Relaxed structures: amorphous SiO2/HfO2 with an oxide layer of 75% Ra and 25% Sc

Each slab has the added oxide between SiO2 below and HfO2 above. Learned potentials melted, quenched and relaxed it. DFT then relaxed only its middle, for up to 12 steps.

A slab (Hf24O105Ra6Sc2Si24), relaxed in r2SCAN:
161
Lattice="10.5 0 0 0 10.5 0 0 0 30" pbc="T T F"
O 8.869 8.301 5.418
O 10.175 5.834 5.539
O 0.759 0.532 5.676
O 0.396 3.266 5.721
O 6.502 7.397 5.665
O 6.655 10.052 5.668
O 6.299 2.237 5.805
O 8.28 4 5.82
O 0.887 8.255 5.98
Si 10.03 7.358 6.106
Si 7.415 8.677 6.063
Si 9.808 4.388 6.214
O 5.803 4.938 6.217
Si 6.811 3.659 6.411
Si 0.844 1.93 6.526
Si 6.358 0.833 6.649
Si 0.954 9.727 6.661
Si 6.037 6.415 6.861
O 2.39 1.992 7.089
O 2.43 9.941 7.329
O 4.859 0.7 7.365
O 7.738 0.859 7.548
O 4.779 7.23 7.502
O 10.222 1.77 7.726
O 9.678 7.114 7.669
O 7.6 8.695 7.705
O 10.159 9.803 7.683
Si 3.263 0.778 7.8
O 9.866 4.404 7.829
O 6.827 3.411 8.008
O 7.197 6.24 8.019
Si 9.21 0.554 8.195
Si 8.287 7.394 8.438
O 1.64 3.852 8.554
O 2.878 5.903 8.57
O 4.265 3.652 8.827
Si 3.914 7.117 8.846
Si 0.267 4.518 9.105
Si 2.952 4.458 9.218
Si 5.841 3.214 9.286
O 3.06 0.97 9.431
O 3.183 8.369 9.585
O 8.921 0.355 9.738
O 5.878 1.654 9.79
O 0.325 6.015 9.75
O 8.584 7.394 10.011
O 4.907 6.852 10.161
O 0.056 3.567 10.405
O 5.308 9.492 10.43
O 6.497 4.061 10.528
Si 10.083 7.154 10.639
O 2.62 4.503 10.838
O 0.264 8.587 10.769
Si 5.66 0.484 10.921
Si 4.282 8.271 10.867
Si 2.832 0.931 11.052
Si 8.565 0.782 11.238
O 8.419 2.365 11.337
Si 1.342 3.612 11.396
O 1.952 10.223 11.598
O 7.084 0.246 11.697
O 4.319 0.965 11.742
O 2.01 2.195 11.682
Si 7.396 3.51 11.818
O 9.8 0.229 12.096
Si 0.514 9.591 12.054
O 9.987 6.613 12.159
O 8.467 4.634 12.388
O 3.94 8.05 12.382
O 0.723 4.273 12.738
O 6.416 3.179 13.002
Si 9.866 5.229 12.984
Ra 4.992 5.594 13.05
O 0.472 8.922 13.47
O 9.895 5.478 14.547
Ra 8.412 8.02 14.687
Ra 8.11 3.241 15.132
Ra 1.84 7.434 15.099
O 6.544 5.987 15.171
Ra 1.647 3.541 15.426
O 3.734 5.211 15.367
O 7.803 0.161 15.581
Ra 4.945 0.349 16.115
Sc 5.327 5.276 16.514
O 3.473 8.577 16.577
O 10.048 8.76 16.633
O 10.249 2.067 16.726
O 6.316 3.379 16.741
Sc 9.164 0.191 16.85
O 3.068 2.113 16.82
O 1.466 6.825 18.134
O 5.198 6.823 18.217
O 8.299 1.624 18.356
O 1.438 3.884 18.379
O 8.51 4.188 18.398
O 8.444 6.971 18.409
O 8.293 9.532 18.429
O 5.082 1.642 18.498
O 4.811 4.258 18.469
Hf 10.315 8.057 18.529
Hf 3.261 8.158 18.454
O 1.518 9.386 18.46
O 5.12 9.412 18.504
Hf 3.338 2.829 18.595
Hf 10.065 2.888 18.57
Hf 6.695 2.907 18.684
Hf 6.762 8.055 18.886
O 10.378 1.282 19.753
O 3.019 1.315 19.886
Hf 1.504 5.42 19.862
Hf 4.979 0.248 20.003
Hf 8.412 0.274 20.002
Hf 4.934 5.54 20.006
Hf 8.528 5.519 19.959
O 3.217 6.612 19.968
Hf 1.471 0.023 20.051
O 10.305 6.558 20.073
O 6.727 1.368 20.299
O 6.726 6.642 20.306
O 3.192 4.1 20.441
O 6.706 4.119 20.364
O 10.201 4.054 20.401
O 3.275 9.323 20.401
O 10.184 9.286 20.368
O 6.755 9.341 20.478
O 1.469 5.219 22.097
O 4.971 5.214 22.093
O 8.476 5.216 22.092
O 1.465 10.468 22.085
O 4.969 10.463 22.084
O 8.473 10.467 22.088
O 1.472 2.691 22.293
O 4.969 2.687 22.282
O 8.474 2.69 22.287
O 1.473 7.938 22.285
O 4.974 7.936 22.279
O 8.477 7.939 22.282
Hf 3.222 3.805 22.58
Hf 6.721 3.804 22.573
Hf 10.223 3.808 22.581
Hf 3.224 9.053 22.564
Hf 6.725 9.054 22.568
Hf 10.224 9.058 22.57
Hf 1.471 1.216 23.675
Hf 4.97 1.216 23.67
Hf 8.471 1.218 23.674
Hf 1.474 6.472 23.68
Hf 4.975 6.47 23.674
Hf 8.476 6.47 23.675
O 6.726 5.174 24.045
O 3.219 10.422 24.035
O 6.721 10.423 24.041
O 10.221 10.425 24.045
O 3.223 2.364 24.107
O 6.718 2.365 24.097
O 10.221 2.367 24.107
O 3.224 5.177 24.051
O 10.223 5.178 24.055
O 3.226 7.619 24.098
O 6.725 7.616 24.096
O 10.225 7.621 24.102

A slab (Hf24O105Ra6Sc2Si24), relaxed in r2SCAN:
161
Lattice="10.5 0 0 0 10.5 0 0 0 30" pbc="T T F"
O 4.819 0.511 5.446
O 2.461 5.691 5.61
O 5.513 8.206 5.598
O 1.726 8.403 5.713
O 7.354 10.024 5.714
O 10.147 10.12 5.686
O 2.208 0.648 5.774
O 3.628 3.132 5.8
O 5.112 5.533 5.787
O 7.657 6.452 5.751
O 10.402 6.494 5.98
Si 5.764 9.775 6.041
Si 3.611 1.467 6.123
Si 3.704 4.766 6.213
Si 6.106 6.777 6.19
Si 1.471 6.856 6.247
Si 1.202 9.896 6.193
Si 8.765 9.824 6.531
Si 8.962 6.721 6.722
O 8.879 8.307 7.127
O 5.441 9.821 7.648
O 8.666 0.412 7.72
O 3.866 1.414 7.723
O 3.632 4.993 7.833
O 6.324 6.992 7.795
O 1.096 9.805 7.797
O 8.414 3.063 7.868
O 1.766 6.825 7.856
O 8.94 5.704 8.001
Si 5.03 0.634 8.54
Si 7.987 1.631 8.517
O 6.371 1.542 8.59
Si 3.048 6.274 8.678
Si 8.961 4.293 8.798
O 4.09 7.516 8.876
O 0.66 1.431 8.995
O 0.04 3.918 9.159
Si 5.596 7.027 9.185
Si 0.811 10.317 9.314
Si 0.87 2.74 9.878
O 5.604 5.55 9.868
O 9.81 9.832 9.922
O 4.901 0.013 10.034
O 8.473 1.804 10.075
O 6.304 8.069 10.133
O 8.243 4.59 10.218
O 2.508 5.962 10.188
O 2.409 3.032 10.255
O 1.891 9.997 10.396
Si 5.815 9.422 10.857
O 7.294 10.071 11.085
Si 8.877 9.775 11.236
O 0.192 2.507 11.359
Si 5.329 5.114 11.399
Si 9.166 2.021 11.514
O 4.6 3.679 11.496
Si 3.011 3.257 11.758
Si 8.193 4.7 11.825
Si 2.678 6.098 11.803
O 4.339 6.242 12.037
O 9.325 8.447 12.048
O 9.246 0.568 12.232
O 5.067 9.106 12.21
O 6.682 5.071 12.264
O 8.415 3.165 12.4
O 2.296 4.618 12.384
O 9.202 5.791 12.452
O 2.163 7.276 12.747
O 2.966 2.088 12.811
Ra 1.46 10.271 12.849
Si 9.173 7.285 13.191
Ra 5.511 1.03 13.454
Sc 4.135 7.945 13.589
O 7.733 7.374 13.892
O 10.296 7.36 14.338
O 3.508 9.695 14.288
O 7.055 9.913 14.591
O 5.512 7.61 14.941
O 3.465 6.126 14.964
Si 6.955 8.387 14.998
Sc 1.585 6.655 15.12
Ra 3.052 3.485 15.569
O 4.501 1.245 15.934
Ra 8.634 5.502 16.201
O 2.396 8.161 16.174
O 0.972 5.178 16.271
Hf 3.357 10.187 16.298
O 1.573 0.949 16.358
O 7.626 8.072 16.449
Hf 4.213 6.983 16.697
O 5.386 5.267 16.978
O 4.898 8.937 17.028
Ra 10.35 8.965 17.139
Ra 6.468 1.471 17.699
O 2.535 3.342 18.247
O 2.676 6.325 18.169
O 10.177 6.498 18.158
O 2.798 0.006 18.307
Hf 1.359 1.562 18.303
O 7.625 3.792 18.298
O 8.031 9.969 18.258
Hf 6.607 8.547 18.39
O 10.422 3.178 18.492
Hf 1.004 5.009 18.526
O 7.645 6.725 18.562
Hf 6.292 5.259 18.828
O 5.128 7.107 18.846
O 10.403 0.49 18.95
O 5.499 9.842 19.43
O 4.774 1.846 19.655
Hf 8.864 3.454 19.915
Hf 3.54 3.268 20.028
Hf 3.505 6.699 19.981
Hf 9.121 6.83 19.995
O 10.127 8.524 19.952
Hf 8.934 10.168 20.043
Hf 3.79 10.437 20.024
O 4.773 4.884 20.06
O 10.158 5.051 20.192
O 2.251 1.605 20.407
O 8.056 1.6 20.376
O 2.228 5.082 20.398
O 2.84 8.555 20.426
O 7.59 5.026 20.53
O 7.591 8.5 20.453
O 3.567 3.302 22.116
O 8.82 3.302 22.134
O 3.563 6.8 22.115
O 8.815 6.806 22.133
O 3.569 10.315 22.117
O 8.824 10.312 22.134
O 1.038 3.302 22.32
O 6.294 3.304 22.326
O 1.035 6.801 22.317
O 6.289 6.806 22.32
O 1.04 10.304 22.322
O 6.295 10.307 22.325
Hf 2.155 1.554 22.602
Hf 7.409 1.555 22.619
Hf 2.151 5.052 22.6
Hf 7.405 5.054 22.616
Hf 2.15 8.553 22.599
Hf 7.404 8.555 22.617
Hf 4.814 3.303 23.707
Hf 10.072 3.299 23.717
Hf 4.813 6.803 23.704
Hf 10.069 6.8 23.716
Hf 4.817 10.307 23.705
Hf 10.074 10.302 23.717
O 0.721 1.551 24.137
O 3.524 1.559 24.078
O 5.964 1.554 24.139
O 8.778 1.554 24.096
O 0.717 5.051 24.135
O 3.52 5.055 24.073
O 5.96 5.057 24.134
O 8.774 5.053 24.09
O 0.717 8.548 24.132
O 3.521 8.556 24.068
O 5.959 8.554 24.136
O 8.774 8.555 24.09

A slab (Hf24O105Ra6Sc2Si24), relaxed in r2SCAN:
161
Lattice="10.5 0 0 0 10.5 0 0 0 30" pbc="T T F"
O 3.666 2.724 5.431
O 3.032 5.545 5.354
O 1.016 7.548 5.389
O 10.329 9.98 5.58
O 8.821 7.913 5.655
O 4.324 0.111 5.816
O 6.169 8.656 5.779
O 1.853 0.997 5.962
O 6.963 6.157 6.019
Si 2.386 6.914 6.036
O 3.54 8.05 6.017
O 9.912 2.078 6.076
Si 3.625 4.202 6.121
Si 10.304 8.427 6.058
Si 3.38 1.358 6.283
Si 7.364 7.682 6.323
Si 0.332 0.782 6.398
Si 4.714 9.126 6.36
O 7.902 3.769 6.508
O 5.187 4.408 6.488
O 10.488 4.592 6.8
Si 9.413 3.357 6.943
Si 6.7 4.818 6.865
O 2.556 3.998 7.344
O 1.871 6.428 7.52
O 10.494 8.426 7.688
Si 1.29 4.928 7.756
O 3.558 1.579 7.89
O 7.48 7.823 7.922
O 0.295 0.471 8.001
O 4.841 9.188 7.962
O 9.469 2.91 8.504
O 6.757 5.049 8.476
Si 10.331 9.633 8.777
O 4.723 3.605 9.104
O 8.749 9.808 9.075
Si 4.207 2.048 9.273
O 0.88 4.644 9.296
Si 7.79 8.517 9.35
Si 5.112 9.802 9.425
O 5.339 0.903 9.49
Si 6.118 4.229 9.715
Si 10.333 3.462 9.762
O 6.417 9.091 10.019
O 0.627 9.277 10.109
O 7.032 2.978 10.192
O 3.83 9.405 10.343
O 0.696 2.28 10.416
O 8.425 7.601 10.476
O 3.231 1.986 10.56
O 9.302 4.06 10.829
O 5.849 5.161 11.025
Si 1.862 1.805 11.421
Si 8.127 3.05 11.393
Si 0.812 9.367 11.716
Si 3.618 8.94 11.862
O 1.52 0.326 11.953
O 2.105 8.362 12.041
O 8.782 1.782 12.075
Ra 3.045 5.366 12.283
O 4.605 7.689 12.347
Sc 8.225 8.08 12.362
Si 6.499 5.166 12.609
O 10.084 8.934 12.631
O 2.075 2.783 12.701
O 7.423 3.805 12.651
O 7.478 6.383 12.917
O 4.224 9.923 13.015
O 6.78 9.031 13.463
O 5.222 5.019 13.555
Si 5.228 8.691 13.577
Sc 9.125 2.495 13.941
O 0.106 4.024 13.946
Si 1.335 2.977 14.223
O 0.498 1.636 14.569
O 4.781 8.202 15.029
O 8.224 1.122 15.189
O 2.402 3.564 15.262
O 7.977 3.681 15.404
Ra 0.265 9.908 16.149
Ra 5.311 4.564 16.161
Si 7.909 2.314 16.288
Ra 7.021 9.577 16.482
Ra 10.306 5.002 16.567
O 2.793 9.765 16.581
O 6.445 2.064 16.95
Hf 3.83 8.201 16.886
O 9.337 7.678 17.03
O 9.259 2.348 17.18
O 2.453 6.898 17.293
O 5.677 7.161 17.376
Ra 2.577 1.749 17.712
O 4.8 0.355 18.572
O 0.33 0.721 18.72
O 4.51 3.316 18.75
O 0.552 3.483 18.827
O 7.802 0.814 18.919
O 0.682 8.721 18.904
O 7.623 3.399 18.995
Hf 9.378 7.651 18.98
O 4.043 8.291 19.012
O 7.579 8.755 18.958
Hf 6.043 1.892 19.093
Hf 9.463 2.115 19.201
Hf 2.12 7.341 19.32
Hf 6.107 7.334 19.312
O 0.288 6.21 19.486
O 7.951 6.243 19.483
O 2.685 5.6 20.105
O 2.542 0.479 20.328
O 5.627 5.656 20.274
Hf 4.239 9.959 20.385
Hf 0.713 10.131 20.438
Hf 4.144 4.246 20.479
Hf 0.853 4.492 20.457
Hf 7.498 4.58 20.514
Hf 7.755 10.083 20.567
O 5.955 0.621 20.771
O 9.463 0.773 20.861
O 9.424 3.625 20.898
O 9.399 8.655 20.891
O 5.94 3.222 20.977
O 2.413 3.264 21.003
O 2.344 8.496 20.975
O 5.911 8.548 20.951
O 0.664 4.495 22.623
O 4.174 4.495 22.62
O 7.67 4.494 22.623
O 0.668 9.748 22.623
O 4.175 9.749 22.618
O 7.678 9.744 22.627
O 0.669 1.97 22.812
O 4.171 1.973 22.813
O 7.669 1.966 22.812
O 0.673 7.223 22.815
O 4.177 7.225 22.803
O 7.679 7.219 22.815
Hf 2.419 3.091 23.105
Hf 5.923 3.091 23.107
Hf 9.418 3.089 23.105
Hf 2.426 8.342 23.101
Hf 5.929 8.342 23.102
Hf 9.425 8.343 23.112
Hf 0.671 0.506 24.204
Hf 4.173 0.507 24.202
Hf 7.671 0.506 24.208
Hf 0.67 5.756 24.204
Hf 4.173 5.76 24.197
Hf 7.672 5.754 24.205
O 2.42 1.659 24.632
O 5.92 1.66 24.636
O 9.419 1.658 24.633
O 2.42 4.47 24.569
O 5.923 4.469 24.575
O 9.42 4.465 24.575
O 2.426 6.909 24.626
O 5.921 6.91 24.627
O 9.423 6.907 24.64
O 2.427 9.718 24.569
O 5.923 9.719 24.571
O 9.426 9.717 24.584

A slab (Hf24O105Ra6Sc2Si24), relaxed in r2SCAN:
161
Lattice="10.5 0 0 0 10.5 0 0 0 30" pbc="T T F"
O 9.397 2.346 5.393
O 0.727 4.237 5.427
O 8.346 4.826 5.4
Si 9.644 3.925 5.795
O 1.41 1.772 5.863
O 10.32 10.194 5.884
O 6.551 6.678 6.007
O 3.377 3.662 6.07
Si 10.37 1.303 6.179
Si 1.814 3.294 6.273
O 2.364 9.515 6.388
Si 7.235 5.285 6.517
O 4.699 8.564 6.612
O 6.019 4.172 6.662
Si 0.819 9.331 6.839
O 4.219 6.012 6.931
Si 5.361 7.169 6.999
Si 4.443 4.417 7.054
O 0.429 7.787 7.167
O 9.6 4.135 7.382
Si 3.451 9.07 7.516
O 9.992 1.498 7.761
O 1.483 3.366 7.871
O 7.773 5.666 8.026
O 0.869 9.965 8.339
O 2.749 7.837 8.354
Si 0.24 4.218 8.5
Si 1.226 7.245 8.516
O 5.928 7.349 8.527
O 4.053 10.207 8.519
O 4.112 3.984 8.579
O 0.948 5.666 8.612
Si 10.428 0.563 9.014
Si 7.22 6.63 9.197
O 6.487 10.241 9.347
O 9.222 10.038 9.639
O 8.353 7.641 9.681
O 0.47 7.907 9.76
O 10.122 3.892 9.936
Si 4.963 10.119 9.889
O 7.995 1.859 10
Si 3.684 3.8 10.118
Si 7.72 0.295 10.285
O 0.583 1.155 10.329
O 2.714 2.528 10.363
O 6.811 5.639 10.442
Si 9.58 8.428 10.389
O 4.543 8.796 10.72
O 2.976 5.087 10.78
O 5.08 3.36 10.858
O 4.718 0.808 10.967
Sc 7.347 3.475 11.037
Si 1.615 1.861 11.346
Si 10.374 4.202 11.519
O 7.683 10.115 11.674
O 0.578 5.645 11.791
Si 5.141 2.056 11.903
O 9.861 8.356 11.924
Si 2.237 5.85 12.047
O 2.602 7.433 11.954
O 0.849 3.07 12.102
Si 6.493 6.092 12.081
Si 4.122 8.021 12.074
O 8.95 4.056 12.216
O 4.996 6.667 12.165
O 6.679 2.103 12.321
O 7.563 7.183 12.441
O 2.128 0.907 12.539
O 6.542 4.643 12.744
O 4.188 2.265 13.162
O 4.381 8.906 13.401
O 2.515 5.213 13.475
Hf 9.295 7.217 13.531
Si 2.915 1.528 13.875
Ra 7.564 0.211 14.128
Sc 7.915 3.952 14.209
O 8.051 5.903 14.644
O 9.337 8.836 14.551
O 2.022 2.587 14.668
O 3.534 0.359 14.84
O 0.175 6.423 14.799
Hf 1.135 4.615 14.894
Si 4.262 9.373 14.981
O 7.049 2.546 15.289
O 9.747 3.959 15.264
O 5.746 9.367 15.663
O 3.378 8.353 15.855
Ra 4.767 5.857 16.364
Hf 10.017 8.773 16.429
O 1.976 4.937 16.57
Hf 8.806 5.587 16.584
O 1.108 9.977 16.703
O 8.392 7.528 16.946
O 7.222 4.596 17.056
O 8.742 10.062 17.104
Hf 6.414 2.664 17.231
Ra 2.051 2.033 17.325
O 4.615 3.255 17.338
Hf 6.947 9.13 17.479
Hf 2.412 8.786 17.619
O 0.671 7.624 17.703
O 6.386 0.624 17.852
O 9.983 5.109 18.097
O 6.044 7.489 18.257
O 3.409 10.463 18.26
O 3.164 6.797 18.369
Hf 1.374 5.599 18.496
O 6.904 2.751 19.223
O 1.819 3.865 19.173
O 7.328 9.339 19.536
O 2.113 8.832 19.736
Hf 6.789 0.864 19.906
Ra 4.234 3.679 20.228
Hf 6.53 7.554 20.245
Ra 10.015 9.16 20.224
Ra 9.22 3.772 20.295
Hf 3.303 10.417 20.255
Hf 3.297 7.304 20.354
O 4.682 8.83 20.488
O 1.585 6.259 20.618
O 4.952 1.09 20.75
O 8.176 6.55 20.712
O 1.66 0.847 20.775
O 8.513 1.018 20.795
O 5.002 6.219 20.784
O 3.209 2.457 22.446
O 6.709 2.459 22.447
O 10.203 2.461 22.448
O 3.208 7.709 22.458
O 6.71 7.711 22.459
O 10.202 7.712 22.46
O 3.211 5.184 22.65
O 3.21 10.43 22.644
O 6.712 10.431 22.647
O 10.21 10.432 22.647
O 6.713 5.184 22.651
O 10.211 5.185 22.654
Hf 1.46 1.046 22.929
Hf 4.962 1.045 22.929
Hf 8.46 1.049 22.932
Hf 1.461 6.298 22.943
Hf 4.963 6.297 22.943
Hf 8.46 6.301 22.947
Hf 3.211 3.708 24.032
Hf 6.712 3.708 24.035
Hf 10.211 3.709 24.035
Hf 3.211 8.964 24.038
Hf 6.711 8.963 24.041
Hf 10.21 8.965 24.042
O 1.46 2.416 24.4
O 4.961 2.414 24.401
O 8.459 2.416 24.407
O 1.458 7.669 24.413
O 4.96 7.668 24.415
O 8.458 7.669 24.422
O 1.464 4.856 24.466
O 4.961 4.855 24.465
O 8.462 4.857 24.467
O 1.462 10.111 24.46
O 4.96 10.111 24.461
O 8.461 10.112 24.463

A slab (Hf24O105Ra6Sc2Si24), relaxed in r2SCAN:
161
Lattice="10.5 0 0 0 10.5 0 0 0 30" pbc="T T F"
O 6.332 1.3 5.346
O 9.19 0.723 5.367
O 3.861 0.31 5.509
O 1.359 10.039 5.592
O 3.289 8.157 5.773
O 3.444 5.372 5.925
Si 7.74 1.018 6.12
Si 10.483 0.13 6.238
Si 4.929 1.329 6.2
Si 2.856 9.693 6.155
O 4.402 2.863 6.28
Si 3.821 6.833 6.552
O 5.456 6.79 6.569
O 7.414 4.981 6.839
O 1.947 3.514 6.925
Si 3.469 4.04 6.875
O 8.003 7.577 6.935
O 7.447 10.14 6.902
O 0.426 1.409 7.108
O 7.867 2.301 7.107
O 9.841 3.925 7.073
O 9.927 9.384 7.111
Si 6.879 6.454 7.264
Si 0.567 2.962 7.499
Si 8.284 3.799 7.535
Si 8.409 9.022 7.54
O 5.157 0.792 7.733
O 3.045 9.826 7.785
O 3.082 6.84 8.03
O 3.98 4.497 8.38
O 5.314 8.679 8.553
Si 4.472 10.071 8.559
O 6.716 6.516 8.883
O 0.556 2.949 9.117
O 8.104 3.951 9.126
O 8.279 9.181 9.132
Si 3.307 5.708 9.191
Si 5.612 7.449 9.669
O 2.974 2.355 9.859
O 4.454 0.22 10.043
O 2.231 4.869 10.146
O 4.391 6.424 10.131
Si 1.718 3.269 10.27
Sc 9.268 3.048 10.44
Si 9.005 9.845 10.437
O 9.117 0.962 10.486
O 10.446 9.092 10.606
Si 4.212 1.704 10.684
O 5.449 2.73 10.845
O 5.843 8.119 11.124
O 1.855 7.173 11.195
O 0.826 2.965 11.53
Si 1.149 8.529 11.55
O 2.158 9.819 11.635
O 8.189 9.452 11.812
O 9.062 4.321 11.937
O 6.515 5.048 11.976
O 3.659 1.41 12.176
Si 5.611 3.681 12.212
Sc 2.873 5.734 12.333
O 8.448 6.864 12.42
O 4.139 4.17 12.633
Si 7.982 5.291 12.627
Si 5.165 8.151 12.636
Si 3.185 10.472 12.694
Si 7.977 8.319 12.951
O 4.492 9.594 12.955
O 4.15 7.025 13.073
O 0.576 8.417 13.09
Ra 10.215 1.011 13.155
O 6.512 2.808 13.247
O 6.496 8.219 13.581
O 1.682 5.173 13.827
O 2.337 0.296 14.025
O 8.835 8.872 14.237
O 8.121 5.04 14.255
O 9.751 3.092 14.504
Si 10.355 8.384 14.523
Hf 10.414 4.948 14.574
Hf 7.56 2.914 14.976
O 10.305 6.961 15.25
O 0.606 9.495 15.454
Si 1.88 0.097 15.591
O 8.551 1.288 15.601
Ra 3.324 3.726 15.92
O 1.195 1.506 15.954
O 5.856 2.529 15.995
O 0.399 4.372 16.399
O 3.055 10.024 16.457
Hf 9.997 2.479 16.669
Ra 5.8 10.123 16.821
O 8.205 3.566 16.866
Ra 1.984 7.576 17.084
O 6.008 5.128 17.443
Ra 8.56 6.128 17.529
Hf 6.285 3.141 17.894
O 3.393 5.624 17.873
O 6.552 8.003 18.338
O 6.948 1.304 18.41
O 4.341 2.532 18.532
O 0.075 2.21 18.573
Hf 5.07 6.348 18.695
O 3.869 8.116 18.844
O 0.259 6.987 18.986
O 0.017 9.968 19.621
O 7.331 3.499 19.677
O 7.157 6.132 19.87
O 2.492 0.126 20.095
Hf 3.837 1.659 20.236
O 7.885 9.991 20.195
O 5.117 0.066 20.262
Hf 0.357 1.28 20.28
Ra 2.042 5.081 20.258
O 4.776 5.087 20.255
Hf 7.12 8.227 20.258
Hf 7.204 1.287 20.377
Hf 0.158 8.246 20.429
Hf 3.708 9.058 20.52
O 9.06 1.961 21.042
O 1.984 2.459 20.983
Hf 6.535 4.681 20.985
O 5.523 2.51 21.149
O 8.903 7.653 21.118
O 2.035 7.856 21.086
O 5.35 7.852 21.099
O 0.194 0.935 22.707
O 3.69 0.936 22.708
O 7.193 0.935 22.708
O 0.194 6.186 22.711
O 3.691 6.185 22.712
O 7.19 6.187 22.712
O 0.191 3.457 22.899
O 3.692 3.458 22.904
O 7.192 3.458 22.902
O 0.191 8.707 22.902
O 3.695 8.71 22.901
O 7.191 8.707 22.905
Hf 1.941 2.34 23.192
Hf 5.441 2.34 23.192
Hf 8.941 2.34 23.192
Hf 1.942 7.59 23.195
Hf 5.44 7.589 23.198
Hf 8.941 7.59 23.196
Hf 0.192 4.923 24.29
Hf 3.691 4.924 24.293
Hf 7.192 4.924 24.291
Hf 0.192 10.174 24.288
Hf 3.693 10.174 24.29
Hf 7.192 10.173 24.291
O 1.94 0.964 24.665
O 5.442 0.958 24.66
O 8.941 0.96 24.661
O 1.939 3.772 24.719
O 5.443 3.768 24.721
O 8.942 3.77 24.719
O 1.941 6.214 24.668
O 5.439 6.209 24.667
O 8.942 6.21 24.665
O 1.943 9.024 24.718
O 5.441 9.018 24.726
O 8.942 9.02 24.723

A slab (Hf24O105Ra6Sc2Si24), relaxed in r2SCAN:
161
Lattice="10.5 0 0 0 10.5 0 0 0 30" pbc="T T F"
O 3.067 4.83 5.404
O 5.625 4.54 5.524
O 4.667 7.1 5.473
O 2.52 8.545 5.6
O 5.421 1.825 5.785
O 1.335 2.779 5.814
Si 4.436 5.567 5.918
O 0.04 7.7 5.934
O 4.965 9.688 5.917
O 0.708 10.421 5.857
O 9.241 5.176 6.045
Si 4.02 8.399 6.209
O 3.071 0.876 6.306
O 7.597 3.036 6.284
Si 1.106 8.886 6.317
Si 1.522 1.25 6.42
Si 5.995 3.208 6.389
Si 2.011 4.146 6.447
Si 4.64 0.647 6.551
Si 10.241 6.297 6.712
O 1.077 5.396 6.9
Si 8.636 4.002 7.014
O 4.352 5.691 7.539
O 9.753 3.099 7.755
O 2.792 3.655 7.8
O 3.855 8.33 7.839
O 5.402 3.393 7.914
O 1.316 8.785 7.944
O 1.115 1.322 7.965
O 5.012 0.699 8.135
O 9.558 6.74 8.132
O 7.817 4.798 8.171
Si 4.153 4.334 8.398
Si 10.461 2.067 8.773
Si 2.661 8.774 8.861
Si 8.626 5.834 9.1
O 7.362 6.985 9.174
Si 4.739 0.059 9.571
O 5.931 9.482 9.604
O 3.183 10.106 9.589
O 9.677 0.99 9.75
O 0.535 3.091 9.855
O 4.573 4.834 9.91
O 2.366 7.783 10.111
Si 6.569 8.062 10.05
O 1.631 5.388 10.294
O 9.124 5.14 10.415
O 10.315 7.579 10.431
Ra 7.295 2.938 10.645
O 2.978 3.025 10.615
O 5.223 7.343 10.615
Si 1.59 3.854 10.738
O 4.826 1.141 10.768
Si 1.241 6.878 10.857
Si 5.138 5.801 11.099
O 7.724 8.574 11.069
Si 9.754 0.7 11.447
O 6.714 5.462 11.457
Si 9.238 8.21 11.457
Si 4.043 2.302 11.653
O 9.901 9.609 11.89
O 0.736 1.149 11.984
O 8.577 1.442 12.134
O 5.162 3.174 12.307
O 1.147 3.728 12.35
O 4.343 5.831 12.51
O 1.176 6.756 12.465
O 8.982 7.047 12.607
Si 7.631 6.046 12.702
O 3.009 1.754 12.828
Si 1.418 2.184 13.004
Sc 10.363 5.36 13.338
O 8.349 4.831 13.447
O 6.56 7.016 13.442
Si 5.029 6.565 13.823
Ra 1.675 9.1 14.147
O 4.063 7.713 14.381
O 1.038 2.26 14.523
O 5.289 5.606 15.129
Ra 4.146 3.015 15.18
O 10.461 5.388 15.224
O 0.058 10.247 15.829
O 2.649 5.419 15.874
O 2.784 0.416 16.014
Ra 7.822 4.728 16.329
Hf 4.002 6.781 16.348
Hf 0.939 1.346 16.472
O 6.156 2.834 16.766
Hf 1.087 4.602 16.769
O 2.535 8.148 16.902
O 5.206 8.475 16.894
O 2.23 3.031 17.037
O 10.109 3.027 16.993
Hf 3.835 9.817 17.293
Ra 9.457 8.537 17.65
O 0.928 5.978 18.298
O 4.155 6.384 18.324
O 4.554 0.863 18.384
O 0.474 0.913 18.456
O 7.297 6.556 18.466
O 7.182 9.346 18.527
Hf 6.173 2.142 18.563
O 7.977 1.432 18.724
Hf 9.767 2.526 19.026
Hf 2.4 7.405 18.957
Hf 5.848 7.921 19.061
O 9.054 4.402 19.236
O 3.823 8.909 19.175
O 1.178 8.846 19.339
O 6.286 3.896 19.474
O 0.882 3.495 19.846
Ra 3.642 3.952 20.103
Hf 7.446 5.429 20.139
Hf 0.3 5.324 20.243
O 9.317 9.4 20.222
Hf 7.618 10.358 20.239
Hf 0.574 10.465 20.309
Sc 4.299 0.031 20.4
O 2.123 6.328 20.644
O 5.918 9.232 20.631
O 2.389 0.93 20.742
O 5.857 1.355 20.665
O 5.884 6.568 20.694
O 9.494 1.409 20.757
O 9.225 6.42 20.781
O 0.569 0 22.401
O 0.57 5.25 22.403
O 4.067 5.248 22.405
O 7.567 5.249 22.403
O 4.067 10.498 22.403
O 7.569 10.499 22.4
O 0.57 2.527 22.596
O 4.069 2.526 22.597
O 7.568 2.525 22.596
O 0.569 7.776 22.597
O 4.069 7.774 22.6
O 7.57 7.775 22.596
Hf 2.318 1.413 22.887
Hf 5.818 1.412 22.885
Hf 9.319 1.413 22.885
Hf 2.318 6.662 22.889
Hf 5.819 6.662 22.888
Hf 9.319 6.662 22.887
Hf 0.57 3.998 23.986
Hf 4.069 3.997 23.987
Hf 7.569 3.997 23.986
Hf 0.569 9.249 23.986
Hf 4.07 9.248 23.987
Hf 7.569 9.248 23.984
O 2.317 0.043 24.36
O 5.819 0.043 24.359
O 9.317 0.042 24.357
O 2.32 2.85 24.411
O 5.819 2.852 24.411
O 9.318 2.85 24.41
O 2.316 5.293 24.363
O 5.818 5.294 24.362
O 9.319 5.291 24.359
O 2.319 8.101 24.412
O 5.82 8.103 24.41
O 9.319 8.101 24.411
